Relaxed surfaces of Mn2Al5 (P4/mbm)

Miller indices refer to the conventional cell with roughly a = 8.7 Å, c = 2.7 Å. A slab's termination, or an adsorbate's site, needn't be the most stable one. Unless it was free, the lattice is the bulk crystal's, which may come from another functional.

A (210) slab (60 Al and 24 Mn atoms, net moment 65.2 μB), relaxed in r2SCAN:
84
Lattice="2.6946 0 0 0 39.4474 0 0 0 26.1142" pbc="T T F"
Al 0.074 34.748 7.018
Al 1.42 4.304 7.276
Al 1.422 23.967 7.292
Al 0.074 30.122 7.721
Al 0.071 10.582 7.778
Al 0.076 13.309 7.83
Al 1.421 32.505 7.955
Mn 1.422 19.529 8.429
Mn 1.421 39.32 8.432
Al 0.073 2.226 8.65
Al 0.074 21.889 8.666
Al 0.073 6.219 8.827
Al 0.074 17.234 8.847
Al 0.074 25.88 8.854
Al 0.074 37.042 8.889
Mn 1.419 8.641 8.957
Mn 1.421 28.274 8.995
Mn 1.422 15.015 9.265
Mn 1.421 34.838 9.296
Mn 1.421 4.127 9.968
Mn 1.422 23.789 9.982
Al 0.074 32.856 10.43
Al 0.073 10.435 10.466
Al 0.073 13.105 10.485
Al 0.074 30.122 10.453
Al 0.074 19.527 10.722
Al 0.073 39.32 10.724
Al 0.072 7.799 11.04
Al 0.074 27.475 11.075
Al 0.074 15.908 11.338
Al 0.074 35.646 11.357
Al 0.073 2.53 11.481
Al 0.074 22.19 11.495
Al 0.073 5.276 11.85
Al 0.074 24.943 11.863
Mn 1.421 11.678 12.368
Mn 1.421 31.387 12.352
Mn 1.421 0.717 12.834
Mn 1.422 20.391 12.85
Al 0.074 13.799 13.033
Al 0.074 18.071 12.987
Al 0.074 33.522 13.033
Al 0.074 37.824 12.982
Al 0.074 9.526 13.08
Al 0.074 29.221 13.084
Mn 1.42 7.206 13.216
Mn 1.421 26.88 13.232
Mn 1.421 15.919 13.699
Mn 1.421 35.657 13.714
Al 0.073 2.654 14.204
Al 0.074 22.321 14.216
Al 0.073 5.407 14.572
Al 0.074 25.067 14.586
Al 0.073 11.689 14.728
Al 0.074 31.398 14.71
Al 0.073 0.122 14.991
Al 0.075 19.798 15.027
Al 0.073 8.07 15.345
Al 0.074 27.725 15.343
Al 0.074 14.492 15.582
Al 0.075 17.162 15.6
Al 0.074 34.188 15.636
Al 0.073 36.923 15.614
Mn 1.421 3.808 16.084
Mn 1.422 23.47 16.099
Mn 1.42 12.582 16.801
Mn 1.421 32.207 16.77
Mn 1.423 18.956 17.109
Mn 1.421 38.77 17.071
Al 0.073 1.717 17.212
Al 0.073 10.363 17.219
Al 0.075 21.379 17.239
Al 0.074 30.002 17.178
Al 0.073 5.708 17.401
Al 0.074 25.371 17.417
Mn 1.42 8.068 17.638
Mn 1.421 27.725 17.634
Al 1.421 34.54 18.112
Al 0.072 14.288 18.236
Al 0.076 17.015 18.288
Al 0.073 36.922 18.345
Al 1.421 3.63 18.775
Al 1.422 23.293 18.791
Al 0.073 32.296 19.049

A (210) slab (30 Al and 12 Mn atoms, net moment 32.5 μB), relaxed in r2SCAN with the first 17 atoms held:
42
Lattice="2.6946 0 0 0 19.7237 0 0 0 25.8324" pbc="T T F"
Al 0 2.562 10.75
Al 0 5.275 10.803
Al 0 11.755 11.085
Al 0 0 11.393
Al 0 7.969 11.701
Al 0 14.449 11.983
Al 0 17.161 12.035
Mn 1.347 3.803 12.661
Mn 1.347 12.539 13.224
Al 0 10.17 13.286
Al 0 1.664 13.444
Al 0 5.917 13.365
Mn 1.347 19.019 13.506
Mn 1.347 8.031 14.07
Al 0 14.397 14.695
Al 0 17.109 14.748
Al 0 3.866 15.029
Al 0 19.173 7.073
Al 0 7.143 7.368
Al 1.347 16.401 7.638
Al 0 2.542 8.024
Al 1.347 4.904 8.32
Mn 1.347 11.723 8.799
Al 0 14.072 8.983
Mn 1.347 0.628 9.187
Al 0 9.442 9.273
Al 0 17.941 9.441
Mn 1.347 7.239 9.633
Mn 1.347 15.864 10.292
Al 0 11.864 15.362
Al 0 0.085 15.643
Al 0 6.6 15.915
Al 0 9.265 15.956
Mn 1.347 15.664 16.506
Mn 1.347 4.683 17.139
Al 0 2.457 17.461
Mn 1.347 11.092 17.473
Al 0 13.576 17.493
Al 0 17.588 17.598
Mn 1.347 0.175 17.95
Al 0 6.409 18.566
Al 0 9.13 18.655

A (310) slab (40 Al and 16 Mn atoms, net moment 44.2 μB), relaxed in r2SCAN:
56
Lattice="2.6946 0 0 0 27.8935 0 0 0 25.5119" pbc="T T F"
Al 0.012 27.186 7.129
Al 0.009 16.477 7.688
Mn 1.356 18.843 7.687
Al 0.001 9.162 8.071
Al 0.01 11.928 8.085
Al 0.009 21.112 8.318
Mn 1.357 14.121 8.38
Al 0.016 6.469 8.473
Al 0.014 1.759 8.593
Al 1.362 4.12 8.875
Al 0.009 25.014 9.069
Mn 1.359 27.516 9.395
Mn 1.356 22.847 9.733
Mn 1.356 10.512 9.971
Al 0.009 18.533 9.989
Al 0.009 15.43 10.106
Al 0.012 8.229 10.588
Mn 1.36 6.019 10.74
Al 0.009 12.792 10.669
Al 0.009 21.108 11.137
Al 0.01 1.18 11.192
Al 0.012 26.42 11.378
Al 0.013 3.903 11.464
Al 0.009 23.801 11.783
Al 0.009 16.94 12.124
Mn 1.357 14.651 12.197
Al 0.009 10.372 12.303
Mn 1.357 19.175 12.261
Al 0.012 6.586 12.844
Mn 1.358 2.215 13.184
Mn 1.358 25.51 13.433
Al 0.01 12.867 13.535
Al 0.01 27.835 13.624
Al 0.009 20.826 13.89
Al 0.01 4.245 14.19
Al 0.011 18.221 14.346
Mn 1.357 10.883 14.427
Al 0.01 15.501 14.373
Al 0.01 23.498 14.514
Al 0.01 8.685 14.635
Mn 1.358 6.321 15.175
Al 0.01 1.885 15.476
Al 0.01 26.027 15.647
Mn 1.357 21.743 15.951
Al 0.01 12.25 16.238
Mn 1.358 16.996 16.237
Al 0.009 19.569 16.655
Al 0.01 4.625 16.871
Al 1.357 9.91 16.873
Al 0.012 14.829 16.955
Al 0.01 7.504 17.116
Al 0.01 23.501 17.338
Al 0.01 0.161 17.706
Mn 1.358 2.454 17.693
Mn 1.357 25.755 17.93
Al 0.012 17.291 18.49

A (110) slab (20 Al and 8 Mn atoms, net moment 21.6 μB), relaxed in r2SCAN:
28
Lattice="2.6946 0 0 0 12.4744 0 0 0 24.9731" pbc="T T F"
Al 0.052 10.666 6.92
Al 1.399 8.039 7.075
Mn 1.399 3.22 7.155
Al 0.052 0.931 7.846
Al 0.052 5.537 7.848
Al 0.052 9.239 9.187
Mn 1.399 11.549 9.27
Al 0.052 3.161 9.396
Mn 1.399 7.053 9.562
Al 0.052 0.888 10.743
Al 0.052 5.314 10.892
Al 0.052 10.728 11.493
Mn 1.399 3.093 11.622
Al 0.052 7.957 11.584
Mn 1.399 9.357 13.332
Al 0.052 1.709 13.395
Al 0.052 4.444 13.456
Al 0.052 11.544 14.106
Al 0.052 7.119 14.156
Mn 1.399 0.844 15.437
Mn 1.399 5.337 15.477
Al 0.052 9.346 15.565
Al 0.052 3.087 15.947
Al 0.052 6.998 17.118
Al 0.052 11.684 17.108
Mn 1.399 9.343 17.801
Al 1.399 1.574 18.005
Al 1.399 4.607 18.031

A (100) slab (20 Al and 8 Mn atoms, net moment 21.2 μB), relaxed in r2SCAN with the first 14 atoms held:
28
Lattice="2.6946 0 0 0 8.8207 0 0 0 30.9172" pbc="T T F"
Mn 1.347 2.835 11.55
Al 0 0.571 11.806
Al 0 4.981 12.554
Mn 1.347 7.245 12.81
Al 0 2.579 13.814
Al 0 0 14.385
Al 0 6.242 14.956
Mn 1.347 1.575 15.961
Al 0 3.839 16.217
Al 0 8.25 16.964
Mn 1.347 5.986 17.22
Al 0 1.831 18.225
Al 0 4.41 18.796
Al 0 6.99 19.367
Mn 1.347 1.622 7.135
Al 0 4.012 7.248
Al 0 8.182 7.823
Mn 1.347 6.017 8.436
Al 0 1.759 9.434
Al 0 4.375 9.932
Al 0 7.041 10.487
Mn 1.347 2.839 20.414
Al 0 0.578 20.722
Al 0 5.03 21.468
Mn 1.347 7.311 21.475
Al 0 2.478 22.712
Al 0 8.483 23.382
Al 1.347 5.975 23.791

A (211) slab (50 Al and 20 Mn atoms, net moment 55.1 μB), relaxed in r2SCAN with the first 24 atoms held:
70
Lattice="9.2231 0 0 -1.5745 10.2162 0 0 0 25.3607" pbc="T T F"
Al 3.607 9.122 10.651
Al 5.11 4.124 10.84
Al 7.408 5.566 10.81
Mn 4.961 6.766 10.875
Al 2.402 6.862 11.546
Al 2.097 0.939 11.635
Al 6.074 9.009 11.59
Mn 8.762 1.035 12.305
Al 8.613 3.677 12.34
Al 6.315 2.235 12.37
Al -0.682 8.896 12.529
Mn -0.044 6.329 12.623
Al 1.856 4.551 12.703
Mn 3.756 2.772 12.782
Al 4.395 0.205 12.876
Al 6.62 6.866 13.035
Al 4.323 5.424 13.065
Mn 4.174 8.066 13.1
Al 6.861 0.093 13.815
Al 1.615 8.162 13.771
Al 1.31 2.239 13.86
Mn 7.974 2.335 14.53
Al 5.528 3.535 14.595
Al 7.825 4.977 14.565
Al 7.202 6.871 7.092
Al 0.9 1.269 7.812
Al 6.437 9.855 7.798
Al 0.543 6.272 7.943
Mn -0.373 8.77 7.954
Al 3.573 2.499 8.088
Al 4.702 7.722 8.132
Al 2.204 8.227 8.136
Mn 1.381 3.799 8.249
Mn 5.344 0.143 8.336
Al 8.107 4.338 8.416
Al 6.079 2.69 8.557
Mn 5.774 5.406 8.697
Al 3.121 5.606 9.07
Al 2.833 0.108 9.285
Al 6.93 7.807 9.486
Al 7.151 0.865 10.125
Al 0.103 2.428 10.082
Mn -1.199 10.002 10.177
Al 0.231 7.709 10.284
Mn 0.699 5.061 10.428
Al 2.615 3.287 10.464
Mn 4.561 1.516 10.587
Mn -0.81 7.56 14.793
Al -1.382 10.175 14.755
Al 1.085 5.787 14.875
Mn 2.992 4.047 14.969
Al 3.564 1.367 15.074
Al 3.528 6.706 15.238
Al 5.862 8.143 15.225
Mn 3.44 9.306 15.269
Al 5.966 1.469 16.266
Al 0.64 3.447 16.297
Al 1.16 8.294 16.447
Mn 7.196 3.797 16.781
Al 4.729 4.909 16.9
Al 1.749 0.648 17.003
Al 8.457 1.249 17.014
Mn 7.756 8.858 17.005
Al -0.393 6.048 17.06
Mn 2.213 5.374 17.168
Al 3.391 2.742 17.369
Mn 4.171 0.108 17.484
Al 6.379 6.775 17.52
Al 5.201 9.433 17.498
Al 3.425 7.597 17.775

A (201) slab (50 Al and 20 Mn atoms, net moment 53.1 μB), relaxed in r2SCAN with the first 26 atoms held:
70
Lattice="8.8207 0 0 0 10.3368 0 0 0 25.3871" pbc="T T F"
Mn 1.575 1.093 10.722
Al 1.831 3.727 10.692
Mn 2.835 6.262 10.722
Al 2.579 8.896 10.692
Al 8.25 2.652 11.349
Al 4.981 7.82 11.349
Al 3.839 2.014 11.739
Al 0.571 7.182 11.739
Al 6.242 0.939 12.396
Mn 5.986 3.573 12.365
Al 6.99 6.107 12.396
Mn 7.245 8.741 12.365
Al 0 0.451 12.694
Al 4.41 5.62 12.694
Mn 1.575 2.498 13.022
Al 1.831 5.132 12.991
Mn 2.835 7.666 13.022
Al 2.579 10.301 12.991
Al 8.25 4.057 13.648
Al 4.981 9.225 13.648
Al 3.839 3.419 14.038
Al 0.571 8.587 14.038
Al 6.242 2.343 14.695
Mn 5.986 4.978 14.665
Al 6.99 7.512 14.695
Mn 7.245 10.146 14.665
Al 0.556 4.484 7.228
Al 3.854 9.653 7.228
Al 7.124 3.221 7.694
Al 6.107 8.389 7.694
Mn 5.895 0.839 7.784
Mn 7.336 6.008 7.784
Al 4.568 3.21 7.962
Al 8.663 8.379 7.962
Al 1.878 2.392 8.333
Al 2.532 7.56 8.333
Mn 2.698 4.881 8.505
Mn 1.712 10.05 8.505
Al 8.325 1.118 8.832
Al 4.906 6.286 8.832
Al 3.853 0.81 9.423
Al 0.558 5.979 9.423
Al 6.976 4.676 10.029
Al 6.255 9.844 10.029
Mn 6 2.168 10.103
Mn 7.231 7.336 10.103
Al 4.401 4.224 10.42
Al 0.01 9.393 10.42
Al 8.811 1.847 14.967
Al 4.42 7.015 14.967
Mn 1.589 3.903 15.284
Mn 2.821 9.071 15.284
Al 2.565 1.395 15.358
Al 1.845 6.564 15.358
Al 4.968 0.092 15.964
Al 8.263 5.261 15.964
Al 3.915 4.953 16.555
Al 0.496 10.122 16.555
Mn 7.108 1.19 16.883
Mn 6.123 6.358 16.883
Al 6.289 3.679 17.054
Al 6.942 8.847 17.054
Al 0.158 2.86 17.425
Al 4.253 8.029 17.425
Mn 2.926 0.063 17.603
Mn 1.485 5.231 17.603
Al 2.713 2.85 17.693
Al 1.697 8.018 17.693
Al 4.967 1.587 18.16
Al 8.264 6.755 18.16

A (211) slab (100 Al and 40 Mn atoms, net moment 108.5 μB), relaxed in r2SCAN with the first 50 atoms held:
140
Lattice="9.2231 0 0 -3.1491 20.4323 0 0 0 25.4945" pbc="T T F"
Al 4.395 0.205 10.696
Al 2.82 10.422 10.696
Al 4.323 5.424 10.885
Al 6.62 6.866 10.855
Mn 4.174 8.066 10.92
Al 2.748 15.64 10.885
Al 5.046 17.082 10.855
Mn 2.599 18.282 10.92
Al 6.861 0.093 11.635
Al 1.615 8.162 11.59
Al 5.287 10.309 11.635
Al 0.041 18.378 11.59
Al 1.31 2.239 11.679
Al -0.265 12.456 11.679
Mn 7.974 2.335 12.35
Mn 6.4 12.551 12.35
Al 5.528 3.535 12.415
Al 7.825 4.977 12.385
Al 3.953 13.752 12.415
Al 6.251 15.194 12.385
Al -1.47 10.196 12.573
Al -3.044 20.412 12.573
Al 1.069 5.851 12.747
Mn -0.831 7.629 12.668
Al -0.506 16.067 12.747
Mn -2.406 17.845 12.668
Mn 2.969 4.073 12.827
Mn 1.395 14.289 12.827
Al 3.607 1.506 12.921
Al 2.033 11.722 12.921
Al 3.535 6.724 13.11
Al 5.833 8.166 13.08
Mn 3.386 9.366 13.145
Al 1.961 16.94 13.11
Al 4.258 18.382 13.08
Mn 1.812 19.583 13.145
Al 0.828 9.462 13.815
Al -0.747 19.678 13.815
Al 6.074 1.393 13.86
Al 0.523 3.54 13.904
Al 4.499 11.609 13.86
Al -1.052 13.756 13.904
Mn 7.187 3.635 14.575
Al 4.741 4.836 14.64
Al 7.038 6.278 14.61
Mn 5.613 13.851 14.575
Al 3.166 15.052 14.64
Al 5.464 16.494 14.61
Al 8.541 1.28 14.799
Al 6.966 11.496 14.799
Al 4.837 18.304 7.183
Al 1.606 15.873 7.413
Al 7.072 0.768 7.769
Al -0.399 2.604 7.807
Al 5.451 11.212 7.869
Al -1.567 12.67 7.926
Mn -1.341 9.995 7.974
Al -1.759 17.777 7.961
Mn -2.804 20.318 7.977
Al 0.974 13.449 8.067
Mn 0.409 5.126 8.171
Al 7.761 7.307 8.243
Al 0.861 8.618 8.249
Mn -0.907 15.303 8.232
Al 2.222 19.181 8.242
Mn 4.509 1.461 8.394
Al 3.526 9.092 8.431
Mn 2.909 11.678 8.422
Al -0.278 19.888 8.425
Al 4.071 4.225 8.52
Al 5.744 15.833 8.517
Al 3.492 14.3 8.586
Al 6.89 4.899 8.678
Mn 5.062 6.726 8.721
Mn 3.412 16.96 8.792
Al 1.889 1.88 9.068
Al 2.509 6.736 9.159
Al 0.666 17.272 9.318
Al 5.975 9.064 9.355
Al 0.467 11.215 9.382
Al 4.51 19.296 9.527
Al 6.362 2.311 10.034
Al 7.009 13.934 10.145
Mn 8.777 1.059 10.216
Mn 7.163 11.268 10.201
Al 4.739 12.452 10.163
Al 8.653 3.667 10.255
Al -2.169 19.21 10.328
Al 1.889 4.523 10.43
Mn -0.014 6.397 10.44
Al -0.757 8.941 10.395
Al 0.287 14.791 10.44
Mn -1.656 16.556 10.485
Mn 3.76 2.784 10.65
Mn 2.146 12.982 10.623
Mn 7.601 8.917 14.845
Mn 6.066 19.152 14.871
Mn 0.644 15.578 15.01
Al 2.895 2.76 15.099
Mn 2.152 5.305 15.054
Al 0.249 7.179 15.065
Al -1.298 17.342 15.055
Al 2.708 8.035 15.24
Al 1.158 12.924 15.166
Mn 4.198 0.434 15.293
Mn 2.584 10.643 15.279
Al 1.202 18.2 15.35
Al 3.473 19.682 15.332
Al 4.999 9.391 15.46
Al 3.702 12.838 15.967
Al 1.671 0.487 16.113
Al 5.386 2.637 16.14
Al -1.678 14.862 16.177
Al -0.372 4.966 16.335
Al 0.249 9.822 16.427
Mn 4.8 15.174 16.703
Mn 6.298 4.976 16.773
Al 4.471 6.802 16.816
Al 4.72 17.834 16.908
Al 7.29 7.476 16.974
Al 2.467 16.301 16.977
Mn 8.451 0.023 17.073
Al 7.835 2.61 17.064
Mn 6.852 10.241 17.1
Al -0.734 12.246 17.069
Al 1.276 3.083 17.245
Al 3.6 4.394 17.251
Mn 1.729 6.575 17.324
Al 5.99 12.953 17.253
Mn -0.104 16.831 17.263
Al -1.985 18.685 17.427
Mn 3.479 1.706 17.52
Mn 1.793 11.816 17.517
Al 0.747 14.356 17.534
Al 5.909 0.489 17.626
Al 0.556 19.464 17.568
Al 2.537 9.098 17.687
Al 4.288 10.933 17.725
Al 6.606 16.261 18.082
Al 3.374 13.83 18.311
